Relaxed structures: Fm-3m NdS(100) on Im-3m W(110)

5 cells of NdS(100) on 12 of W(110), with [031] along [1-10]; the film is strained by +4.5% and −1.5% in the plane and −0.2% along its normal. The learned potential PET-MAD placed the film on the substrate, for up to three pairs of terminations. DFT then relaxed up to 6 Å on each side of the interface, with the rest of the substrate held and the rest of the film rigid, and the same atoms of each slab alone.

The interface (25 Nd, 25 S and 72 W atoms), relaxed in r2SCAN+rVV10:
122
Lattice="-7.295 5.1584 0 -5.4713 -7.7376 0 0 0 40.32" pbc="T T F"
W -7.294 -6.445 7.341
W -4.559 -6.445 7.341
W -10.942 -3.866 7.341
W -8.206 -3.866 7.341
W -5.47 -3.866 7.341
W -2.735 -3.866 7.341
W -9.118 -1.287 7.341
W -6.382 -1.287 7.341
W -3.647 -1.287 7.341
W -0.911 -1.287 7.341
W -7.294 1.292 7.341
W -4.559 1.292 7.341
W -5.47 -7.736 9.492
W -9.118 -5.157 9.492
W -6.382 -5.157 9.492
W -3.646 -5.157 9.492
W -10.03 -2.578 9.492
W -7.294 -2.578 9.492
W -4.558 -2.578 9.492
W -1.823 -2.578 9.492
W -8.206 0.001 9.492
W -5.47 0.001 9.492
W -2.734 0.001 9.492
W -6.382 2.58 9.492
W -4.559 -6.448 11.72
W -8.207 -3.869 11.72
W -5.471 -3.869 11.72
W -2.736 -3.869 11.72
W -9.119 -1.29 11.72
W -6.383 -1.29 11.72
W -3.648 -1.29 11.72
W -0.912 -1.29 11.72
W -7.295 1.29 11.72
W -4.559 1.29 11.72
W -1.824 1.29 11.72
W -5.471 3.869 11.72
W -9.114 -5.152 13.957
W -6.383 -5.154 13.963
W -3.644 -5.154 13.954
W -12.764 -2.579 13.962
W -10.028 -2.588 13.955
W -7.292 -2.577 13.955
W -4.561 -2.582 13.95
W -1.821 -2.572 13.957
W -8.206 -0.004 13.954
W -5.468 -0.003 13.967
W -2.735 -0.003 13.954
W -6.379 2.578 13.961
W -7.292 -6.431 16.178
W -10.935 -3.866 16.227
W -8.21 -3.86 16.223
W -5.483 -3.857 16.195
W -2.738 -3.843 16.174
W -11.846 -1.302 16.174
W -9.111 -1.32 16.178
W -6.364 -1.297 16.188
W -3.628 -1.304 16.207
W -7.301 1.301 16.178
W -4.552 1.288 16.179
W -8.19 3.861 16.207
W -3.647 -5.144 18.236
W -8.226 -0.024 18.251
W -2.678 -0.011 18.279
W -6.416 -5.205 18.398
W -4.563 -2.594 18.447
W -12.713 -2.549 18.392
W -7.263 -2.542 18.433
W -5.433 0.032 18.358
W -6.426 2.557 18.379
W -3.682 2.553 18.387
W -10.008 -2.528 18.565
W -9.114 2.544 18.6
S -5.102 1.671 20.497
S -6.409 -6.574 20.8
S -5.812 -2.492 20.786
Nd -4.065 -4.771 21.061
Nd -8.123 -4.232 21.11
S -9.84 -2.026 21.121
Nd -3.486 -0.714 21.056
Nd -7.441 -0.122 21.051
S -9.045 2.249 21.135
Nd -6.681 3.959 21.164
Nd -6.52 -6.597 23.827
Nd -5.769 -2.446 23.813
S -4.134 -4.792 23.935
Nd -9.741 -1.937 23.899
S -3.401 -0.636 23.942
S -7.416 -0.13 23.935
Nd -5.038 1.669 23.868
Nd -9.068 2.188 23.909
S -8.125 -4.274 23.968
S -6.682 3.996 23.991
S -6.495 -6.579 26.776
Nd -4.124 -4.773 26.776
Nd -8.136 -4.258 26.776
S -5.765 -2.452 26.776
S -9.778 -1.936 26.776
Nd -3.394 -0.647 26.776
Nd -7.407 -0.131 26.776
S -5.036 1.675 26.776
S -9.048 2.19 26.776
Nd -6.677 3.996 26.776
Nd -6.492 -6.573 29.722
S -4.125 -4.769 29.703
S -8.137 -4.253 29.703
Nd -5.763 -2.446 29.722
Nd -9.775 -1.93 29.722
S -3.395 -0.642 29.703
S -7.408 -0.126 29.703
Nd -5.033 1.681 29.722
Nd -9.046 2.196 29.722
S -6.678 4 29.703
Nd -4.123 -4.769 32.519
Nd -8.136 -4.253 32.519
Nd -3.394 -0.643 32.519
Nd -7.406 -0.127 32.519
Nd -6.677 4 32.519
S -6.493 -6.575 32.775
S -5.764 -2.449 32.775
S -9.776 -1.933 32.775
S -5.034 1.678 32.775
S -9.046 2.194 32.775

The strained slab of Fm-3m NdS(100) alone (25 Nd and 25 S atoms), relaxed in r2SCAN+rVV10:
50
Lattice="-7.295 5.1584 0 -5.4713 -7.7376 0 0 0 25.6" pbc="T T F"
S -6.468 -6.58 6.947
S -5.738 -2.454 6.947
S -9.75 -1.938 6.947
S -5.009 1.673 6.947
S -9.021 2.189 6.947
Nd -4.097 -4.775 7.258
Nd -8.109 -4.259 7.258
Nd -3.367 -0.648 7.258
Nd -7.379 -0.132 7.258
Nd -6.65 3.994 7.258
Nd -6.468 -6.582 9.901
Nd -5.737 -2.454 9.901
Nd -9.751 -1.94 9.901
Nd -5.009 1.672 9.901
Nd -9.02 2.188 9.901
S -4.097 -4.776 9.993
S -8.109 -4.26 9.993
S -3.367 -0.65 9.993
S -7.38 -0.134 9.993
S -6.65 3.993 9.993
S -6.468 -6.584 12.802
Nd -4.097 -4.779 12.802
Nd -8.109 -4.263 12.802
S -5.738 -2.457 12.802
S -9.751 -1.942 12.802
Nd -3.367 -0.652 12.802
Nd -7.38 -0.136 12.802
S -5.009 1.669 12.802
S -9.021 2.185 12.802
Nd -6.65 3.991 12.802
Nd -6.465 -6.578 15.749
S -4.098 -4.774 15.73
S -8.11 -4.258 15.73
Nd -5.736 -2.451 15.749
Nd -9.748 -1.936 15.749
S -3.368 -0.648 15.73
S -7.38 -0.132 15.73
Nd -5.006 1.675 15.749
Nd -9.018 2.191 15.749
S -6.651 3.995 15.73
Nd -4.096 -4.775 18.546
Nd -8.108 -4.259 18.546
Nd -3.367 -0.648 18.546
Nd -7.379 -0.132 18.546
Nd -6.649 3.995 18.546
S -6.466 -6.58 18.802
S -5.737 -2.454 18.802
S -9.749 -1.938 18.802
S -5.007 1.673 18.802
S -9.019 2.189 18.802
